Relaxed structures: amorphous In33Zn30Al23Ga14 oxide

A learned potential made each cell by melting and quenching, and DFT then relaxed it at 0 K.

A cell of the glass, with its volume free (Al10Ga6In14O58Zn13), relaxed in r2SCAN+rVV10:
101
Lattice="10.7618 0 0 0 10.7618 0 0 0 10.7618" pbc="T T T"
O 9.049 3.708 0.006
Zn 6.541 6.114 0.211
O 9.283 0.672 0.288
O 4.751 1.724 0.287
In 6.742 2.596 0.292
O 3.071 4.931 0.343
O 2.449 0.352 0.416
O 2.491 8.289 0.573
O 0.801 2.865 0.807
Ga 3.399 6.722 0.854
Zn 4.288 3.581 1.041
O 10.664 5.824 1.013
O 8.003 6.742 1.198
O 5.149 7.058 1.372
In 5.911 9.122 1.358
O 10.152 8.766 1.528
In 9.672 2.417 1.665
Ga 9.128 10.293 1.748
Al 3.528 0.885 1.795
In 1.424 4.595 1.797
O 7.505 2.294 2.095
In 1.126 8.095 2.287
O 4.518 10.302 2.33
O 2.369 6.387 2.408
O 3.801 2.576 2.516
O 7.549 9.684 2.468
In 9.06 6.006 2.795
O 9.668 0.759 3.006
O 2.31 0.795 3.322
O 9.452 3.942 3.281
Zn 5.399 6.465 3.315
O 7.005 5.307 3.534
O 1.471 3.756 3.674
Al 2.638 2.46 3.834
In 7.372 3.254 3.875
O 0.171 6.698 3.961
O 5.646 8.327 3.998
O 2.246 8.624 3.998
Al 7.292 8.946 4.023
Zn 4.082 9.505 4.069
O 4.047 5.554 4.318
O 8.248 7.498 4.252
Al 9.256 0.454 4.736
Zn 10.628 3.288 4.732
In 2.256 6.494 4.651
O 10.214 9.625 4.834
In 1.415 10.412 4.899
O 7.682 10.224 5.146
O 8.427 2.009 5.247
O 0.12 1.339 5.262
Zn 7.193 6.034 5.352
O 3.153 2.679 5.481
O 6.126 3.442 5.522
In 9.916 7.708 5.541
O 3.454 10.394 5.828
In 4.365 4.42 5.989
O 8.768 6.208 6.52
O 2.101 5.346 6.58
O 3.411 7.686 6.553
O 0.163 3.489 6.668
O 5.806 5.931 6.745
Zn 6.546 10.247 6.666
In 7.251 2.39 6.934
Ga 0.198 1.479 7.144
In 3.555 1.518 7.096
O 0.959 10.488 7.109
O 0.492 7.635 7.207
O 5.646 1.129 7.28
Al 3.519 9.386 7.315
Zn 9.878 4.944 7.444
O 5.262 8.879 7.649
Al 1.646 3.917 7.69
Ga 2.161 6.854 7.735
Al 4.922 7.109 7.689
O 3.578 3.64 7.904
O 8.095 3.965 7.979
O 9.402 1.233 8.097
Al 0.589 9.147 8.143
Zn 7.561 5.877 8.175
O 7.608 9.718 8.169
O 1.573 2.149 8.319
O 3.572 0.044 8.551
O 2.275 8.741 8.655
O 3.682 6.453 8.828
O 0.648 4.775 8.956
O 6.294 7.053 9.118
Zn 8.938 2.682 9.211
Al 6.42 8.855 9.172
Zn 5.278 0.74 9.378
O 7.193 1.433 9.443
Zn 4.163 4.67 9.395
O 9.179 6.186 9.367
O 10.13 9.327 9.35
Ga 8.689 10.663 9.381
Zn 1.565 1.754 10.219
O 5.026 9.507 10.219
Ga 3.086 9.662 10.179
Al 10.179 5.027 10.26
O 5.729 4.397 10.611
In 9.227 7.838 10.625
O 7.542 9.157 10.588

A cell of the glass, with its volume free (Al10Ga6In14O58Zn13), relaxed in r2SCAN+rVV10:
101
Lattice="10.8831 0 0 0 10.8831 0 0 0 10.8831" pbc="T T T"
Al 8.224 5.904 0.074
O 9.974 9.673 0.068
O 4.701 4.276 0.203
Al 0.229 5.481 0.35
O 8.103 1.138 0.385
Ga 0.858 2.581 0.434
O 9.79 6.718 0.416
In 5.788 7.853 0.657
In 1.245 9.88 0.701
O 5.737 9.935 0.653
Al 4.125 10.548 0.698
O 1.885 5.672 0.906
O 4.064 1.375 1.032
In 8.529 3.094 1.114
O 10.598 3.961 1.243
O 0.978 0.938 1.327
O 7.651 5.45 1.701
In 7.471 10.556 1.677
O 7.587 8.34 1.852
In 5.706 4.484 1.984
Zn 9.691 8.486 1.959
O 3.134 9.883 2.003
O 5.179 6.55 2.113
O 6.808 2.817 2.324
O 1.847 3.175 2.259
Zn 2.719 1.429 2.522
Ga 2.458 4.954 2.497
O 0.565 9.138 2.523
Ga 7.79 6.8 2.975
O 9.258 2.668 3.103
Al 0.123 3.127 3.136
O 9.111 10.259 3.066
O 9.616 7.025 3.283
O 4.111 4.402 3.422
Zn 0.029 10.881 3.443
O 6.755 0.465 3.517
O 2.56 6.533 3.56
In 2.242 8.634 3.59
Al 7.624 2.199 3.88
O 0.561 4.688 3.914
O 0.709 1.681 4.079
In 4.692 6.638 4.127
O 3.745 1.157 4.245
Al 10.401 6.026 4.494
O 6.747 6.849 4.481
In 5.077 10.5 4.513
O 4.077 8.672 4.685
Ga 8.231 10.335 4.719
Zn 4.665 3.032 4.822
O 6.596 3.169 5.024
O 1.365 9.994 5.077
O 8.971 5.447 5.227
O 8.539 1.217 5.279
In 2.104 5.011 5.392
In 2.026 1.164 5.588
O 0.655 6.859 5.615
Zn 8.211 7.303 5.75
O 9.213 8.997 5.673
O 6.67 9.807 5.669
O 3.822 6.063 5.944
O 3.076 3.161 5.961
Zn 0.312 8.751 6.122
In 7.612 4.557 6.426
Zn 3.901 8.358 6.704
Al 8.487 1.487 7.013
O 0.907 4.473 7.026
O 4.506 10.252 7.156
Al 6.256 10.277 7.335
O 8.729 3.138 7.489
O 5.839 4.358 7.532
O 7.882 6.471 7.459
O 6.832 1.044 7.566
O 1.842 1.194 7.623
Ga 4.546 5.643 7.603
Zn 9.018 9.277 7.643
O 5.237 7.331 7.809
O 9.429 0.276 7.885
In 0.982 6.39 7.892
O 2.434 8.016 7.927
Zn 5.814 2.563 7.994
O 10.499 8.092 8.001
In 2.224 3.23 8.109
O 7.193 9.166 8.339
Zn 3.373 0.335 8.418
Al 6.843 7.425 8.458
O 3.087 5.188 8.615
O 4.274 2.036 8.932
Zn 9.762 3.861 8.951
O 0.169 5.272 9.488
Al 2.87 8.394 9.598
In 9.514 0.523 9.917
O 10.501 2.29 9.945
Zn 10.376 8.042 9.916
O 7.098 6.966 10.14
O 3.199 10.13 10.077
O 2.221 3.084 10.232
O 8.348 4.304 10.295
O 4.099 7.464 10.398
Zn 3.397 5.649 10.523
O 1.373 8.15 10.467
Ga 3.978 2.67 10.643

A cell of the glass, with its volume free (Al10Ga6In14O58Zn13), relaxed in r2SCAN+rVV10:
101
Lattice="10.7114 0 0 0 10.7114 0 0 0 10.7114" pbc="T T T"
O 3.497 4.064 0.124
O 2.608 9.798 0.054
Al 5.01 7.678 0.171
O 0.245 3.745 0.476
O 5.077 0.955 0.653
Zn 2.013 2.819 0.665
O 5.6 6.122 0.686
O 8.635 1.161 0.785
O 8.229 8.47 0.992
In 5.087 2.962 1.096
In 10.213 7.74 1.146
O 7.074 3.743 1.34
Al 7.157 5.544 1.289
In 3.428 5.729 1.42
O 0.953 1.05 1.486
O 5.255 8.744 1.527
Zn 2.29 8.84 1.655
Ga 5.005 10.522 2.029
Al 0.089 4.464 2.108
O 10.19 6.093 2.44
O 3.135 2.304 2.473
In 8.246 2.084 2.56
O 4.571 4.454 2.648
O 1.801 4.824 2.611
O 2.908 7.302 2.712
In 7.02 8.556 2.757
O 0.573 8.705 2.828
Ga 2.097 0.83 2.897
O 7.246 6.22 2.898
O 3.367 10.181 2.864
O 9.897 3.332 3.046
O 6.512 0.057 3.06
Ga 3.002 3.739 3.697
In 1.139 6.758 3.844
Zn 3.766 8.488 3.976
O 6.94 2.73 4.069
In 6.063 4.616 4.075
O 8.552 8.557 4.09
Zn 8.695 6.558 4.232
O 9.196 1.125 4.361
O 5.582 8.577 4.447
In 10.117 9.857 4.395
O 1.256 0.492 4.529
Zn 0.012 2.378 4.603
O 1.644 3.31 4.906
Zn 5.876 10.498 4.933
O 4.266 3.886 5.119
O 10.319 6.68 5.207
O 2.456 8.886 5.39
O 4.077 0.701 5.479
Ga 7.821 1.953 5.535
O 6.946 5.808 5.479
O 2.369 6.113 5.512
Al 2.479 10.615 5.745
Zn 6.041 7.406 5.915
O 7.232 0.325 6.234
Ga 4.417 2.393 6.172
O 8.761 3.336 6.338
O 9.845 9.812 6.494
In 1.945 4.365 6.694
Ga 2.719 7.507 6.652
O 6.154 2.721 6.789
Zn 7.318 4.675 7.008
Zn 10.248 6.598 7.058
O 4.434 7.863 7.137
O 6.909 8.633 7.189
O 0.586 2.523 7.272
Al 8.236 9.822 7.288
O 1.956 0.064 7.41
O 3.255 2.813 7.615
Al 9.923 3.525 7.626
O 8.663 5.918 7.808
O 0.274 4.957 7.875
O 1.417 7.79 8.018
Al 5.398 8.976 8.057
In 0.282 9.572 8.247
Al 1.692 1.609 8.26
O 2.87 5.614 8.289
In 6.378 1.394 8.379
O 4.913 10.62 8.37
O 6.219 5.299 8.566
O 8.005 0.269 8.703
O 9.037 8.695 8.699
In 4.385 4.332 8.895
In 7.595 7.095 9.04
O 9.068 3.374 9.166
O 0.212 0.812 9.303
Al 2.028 6.757 9.385
O 5.94 8.296 9.577
O 5.77 2.885 9.686
Zn 7.365 4.069 9.789
Zn 10.148 5.131 9.846
O 2.426 1.57 9.896
Zn 3.905 0.28 9.956
Zn 9.891 2.186 10.481
O 0.652 6.539 10.457
O 3.338 7.182 10.525
In 8.667 10.072 10.456
Al 1.191 0.15 10.705
O 8.31 5.783 10.66
O 0.016 9.453 10.683

A cell of the glass, with its volume free (Al10Ga6In14O58Zn13), relaxed in r2SCAN+rVV10:
101
Lattice="10.8034 0 0 0 10.8034 0 0 0 10.8034" pbc="T T T"
O 2.796 2.304 0.018
O 8.452 1.428 0.061
O 4.717 4.907 0.189
In 2.766 5.753 0.444
O 5.993 7.945 0.663
O 4.386 10.513 0.69
O 9.618 10.018 0.771
Zn 4.154 8.549 0.941
O 0.05 6.291 0.988
O 0.469 1.478 1.121
Zn 1.509 10.546 1.101
Al 9.631 0.909 1.247
O 7.111 3.582 1.502
O 1.619 4.285 1.463
In 9.962 8.101 1.491
Al 5.476 4.271 1.634
O 1.216 8.804 1.789
O 8.282 6.802 1.991
In 2.457 2.479 2.133
Al 0.412 5.244 2.337
O 3.199 6.698 2.337
Ga 6.541 7.328 2.279
Al 4.409 10.766 2.425
O 4.357 3.314 2.571
O 2.697 0.446 2.734
Zn 7.216 1.965 2.69
O 9.966 4.104 2.726
O 9.016 1.244 2.846
O 5.875 5.599 2.779
O 4.372 9.093 2.936
In 8.09 4.964 3.059
O 5.66 0.961 3.152
Ga 1.9 7.82 3.173
O 9.729 8.782 3.474
Zn 3.975 5.638 3.727
O 0.896 6.25 3.725
O 1.437 2.561 3.97
O 6.539 8.009 4.013
Zn 9.262 10.508 3.964
In 10.141 2.686 4.235
O 7.831 3.192 4.328
In 4.868 2.417 4.506
Ga 4.824 8.533 4.629
O 2.145 8.855 4.745
In 1.758 0.205 4.791
O 8.861 5.877 4.797
In 8.476 7.9 4.82
O 3.932 4.274 5.068
O 10.484 0.773 5.165
O 3.44 1.277 5.409
O 3.918 7.059 5.358
Zn 2.1 3.583 5.501
O 8.144 10.121 5.557
In 10.715 5.806 5.716
Al 7.306 3.417 6.016
O 4.99 9.663 6.048
O 0.075 3.719 6.056
O 6.038 2.238 6.221
Al 2.116 7.663 6.197
Zn 4.848 5.549 6.33
O 0.213 7.824 6.269
O 6.678 4.977 6.426
O 1.92 5.848 6.592
In 9.066 0.737 6.791
O 8.029 7.76 6.895
In 6.762 9.452 7.049
O 1.796 0.315 7.08
Al 3.148 1.451 7.123
O 8.591 2.765 7.077
O 2.643 3.092 7.383
Zn 7.783 5.918 7.641
O 2.561 8.432 7.727
O 9.737 5.56 7.804
Zn 4.099 9.529 7.822
Ga 10.052 3.614 7.89
Ga 2.582 4.829 7.998
In 9.819 8.112 7.956
Zn 6.03 1.796 8.144
O 7.403 0.351 8.158
O 4.33 5.291 8.211
O 10.047 10.29 8.24
O 4.283 0.756 8.299
Al 0.784 0.349 8.486
O 0.196 2.017 8.625
O 5.655 8.76 8.714
O 6.366 3.29 9.304
O 6.768 6.076 9.332
Al 5.525 4.83 9.403
Ga 1.865 8.463 9.447
O 1.62 4.924 9.57
O 0.213 7.71 9.55
O 8.248 8.397 9.603
Al 6.601 7.764 9.813
O 1.702 10.353 9.823
In 8.444 10.421 9.842
O 9.763 3.949 9.877
Zn 10.538 5.813 9.886
Zn 3.654 0.779 10.137
In 0.867 3.009 10.418
Zn 7.962 3.252 10.44
O 3.109 7.621 10.451

A cell of the glass, with its volume free (Al9Ga6In15O58Zn13), relaxed in r2SCAN+rVV10:
101
Lattice="10.7738 0 0 0 10.7738 0 0 0 10.7738" pbc="T T T"
Al 9.571 6.704 0.131
O 4.254 8.27 0.144
O 6.436 9.668 0.142
O 8.498 0.697 0.407
O 8.288 3.842 0.448
O 5.548 4.844 0.397
O 7.799 6.68 0.481
O 9.895 8.398 0.503
In 2.532 7.19 0.592
Zn 2.658 10.277 0.608
Zn 7.929 8.665 0.677
O 10.76 3.021 1.088
O 10.528 5.639 1.087
O 0.799 10.754 1.052
In 6.314 3.095 1.176
Al 5.173 9.199 1.315
Al 9.553 4.292 1.658
Zn 6.285 6.328 1.741
O 1.649 8.356 2.03
O 4.007 10.316 2.012
Ga 8.12 0.507 2.246
O 3.019 5.83 2.283
In 0.69 1.613 2.445
In 10.521 9.308 2.375
O 5.923 8.138 2.506
O 8.375 9.302 2.464
O 4.807 2.56 2.609
O 7.473 2.309 2.849
O 9.766 0.578 3.143
O 6.222 5.018 3.127
O 6.566 0.03 3.274
In 4.174 4.466 3.336
O 9.095 4.644 3.298
In 1.805 7.018 3.6
Al 6.974 9.054 3.665
Al 5.879 1.688 3.797
Ga 3.624 10.643 3.792
O 1.926 0.668 3.879
O 0.287 2.892 4.042
Ga 7.502 3.956 4.019
O 0.162 8.528 4.272
O 0.385 5.824 4.514
Zn 9.307 1.553 4.808
Al 10.303 4.293 4.817
O 7.977 8.028 4.759
O 3.088 9.192 4.83
O 4.688 0.893 4.897
O 3.04 3.666 4.906
O 6.171 3.051 5.031
Zn 9.738 7.166 5.018
O 3.196 6.639 5.066
In 1.157 9.962 5.347
Zn 1.505 2.225 5.39
O 5.718 9.063 5.364
O 8.765 3.453 5.47
Al 4.169 7.993 5.722
O 5.59 6.602 5.92
O 10.698 0.76 5.972
O 7.834 0.777 6.059
Zn 4.19 2.651 6.095
Al 6.842 7.819 6.054
In 2.319 5.187 6.244
Zn 5.929 0.077 6.47
O 0.469 4.095 6.493
O 9.3 6.37 6.69
In 7.293 2.761 6.966
O 2.431 1.752 7.051
O 1.134 9.372 7.336
O 5.389 1.944 7.373
Ga 5.582 5.551 7.398
In 9.365 0.299 7.491
O 3.993 4.558 7.453
O 3.679 8.176 7.482
O 1.321 6.447 7.601
O 7.003 8.054 7.745
Ga 10.496 5.392 7.817
O 7.005 4.533 8.038
Zn 1.905 0.2 8.102
Zn 8.845 7.694 8.093
Al 1.983 7.996 8.088
Zn 1.431 2.793 8.387
O 5.861 10.464 8.487
O 8.148 1.636 8.677
O 9.155 9.494 8.773
O 0.143 0.968 9.019
In 5.256 8.501 8.985
In 4.374 1.454 9.103
O 10.743 3.851 9.105
O 5.352 6.367 9.071
O 9.576 6.303 9.241
O 3.098 10.693 9.576
O 2.967 2.924 9.696
In 4.04 4.722 9.667
O 1.582 8.375 9.776
Ga 7.06 0.414 9.85
Zn 7.14 5.339 9.859
In 0.053 9.803 9.991
In 9.518 2.352 10.124
O 2.289 5.609 10.163
O 5.886 1.718 10.498
Zn 0.986 4.42 10.748

A cell of the glass, with its volume free (Al10Ga6In14O57Zn12), relaxed in r2SCAN+rVV10:
99
Lattice="10.627 0 0 0 10.627 0 0 0 10.627" pbc="T T T"
In 8.269 5.165 0.132
O 0.286 2.33 0.23
O 3.298 9.551 0.485
In 4.669 5.114 0.679
Zn 6.474 2.406 0.874
O 8.161 3.314 1.038
O 2.552 4.723 1.048
O 1.281 7.711 0.985
O 4.208 7.206 1.129
O 5.642 0.701 1.172
O 6.686 5.818 1.32
Al 9.201 9.107 1.498
In 3.461 0.719 1.624
O 7.401 9.272 1.592
Ga 0.245 1.502 1.863
Ga 2.808 8.329 1.887
In 1.003 5.909 1.969
In 6.082 7.64 2.034
O 10.184 10.436 2.102
O 4.806 3.558 2.259
O 1.956 2.029 2.413
O 9.697 7.892 2.734
Zn 2.924 3.693 2.766
O 9.943 4.953 2.826
Ga 8.381 3.342 2.851
O 2.366 9.875 2.942
In 6.459 10.561 3.133
O 7.038 2.006 3.198
O 2.076 7.307 3.345
O 9.859 2.275 3.35
Al 5.385 2.533 3.54
O 5.085 8.959 3.524
O 4.513 1.018 3.562
In 0.625 8.962 3.842
O 2.017 4.914 3.941
In 8.722 6.37 3.853
O 6.764 7.084 4.045
O 7.686 4.479 4.164
In 0.381 3.757 4.392
O 4.504 6.132 4.456
O 7.939 10.039 4.52
Zn 3.552 10.148 4.496
Zn 9.23 0.848 4.658
Ga 6.011 5.144 4.836
Al 2.708 6.438 4.939
Al 5.19 7.774 4.926
O 5.212 3.389 5.043
O 0.173 10.465 5.249
O 1.452 2.54 5.599
O 9.036 7.47 5.634
O 3.547 8.078 5.586
O 10.028 5.026 5.744
O 1.095 7.47 5.665
Ga 7.819 8.807 5.859
O 2.697 10.617 6.139
O 5.853 0.748 6.164
Al 1.211 0.925 6.225
O 8.919 1.95 6.218
Al 10.372 6.641 6.386
O 6.072 8.395 6.413
Al 5.314 2.385 6.478
O 6.77 5.422 6.504
In 8.419 3.959 6.6
O 2.745 5.491 6.597
Zn 2.403 3.508 6.924
In 2.176 8.741 7.058
Zn 5.08 10.038 7.328
O 6.706 2.958 7.47
In 7.594 0.987 7.577
O 4.053 2.789 7.603
O 8.215 9.231 7.683
O 1.09 1.343 7.957
O 10.54 6.434 8.09
Al 2.855 5.724 8.33
In 6.003 4.744 8.364
Zn 6.992 7.717 8.394
O 0.507 9.277 8.395
O 3.575 9.631 8.436
O 9.426 3.771 8.522
O 1.708 4.412 8.844
O 5.986 0.527 8.892
O 2.494 7.36 8.908
Al 9.48 9.701 8.862
Zn 2.38 0.441 9.03
Al 0.007 4.917 8.972
O 7.563 5.989 9.015
Zn 10.248 2.047 9.057
O 8.92 0.682 9.161
O 4.376 5.662 9.176
Zn 4.764 2.008 9.298
In 0.503 7.639 9.773
Ga 3.944 8.329 9.842
O 5.798 8.361 9.764
O 5.682 3.562 10.159
O 3.151 1.68 10.332
O 9.371 8.751 10.379
Zn 6.318 10.082 10.482
Zn 1.972 3.23 10.559
O 10.338 5.616 10.596
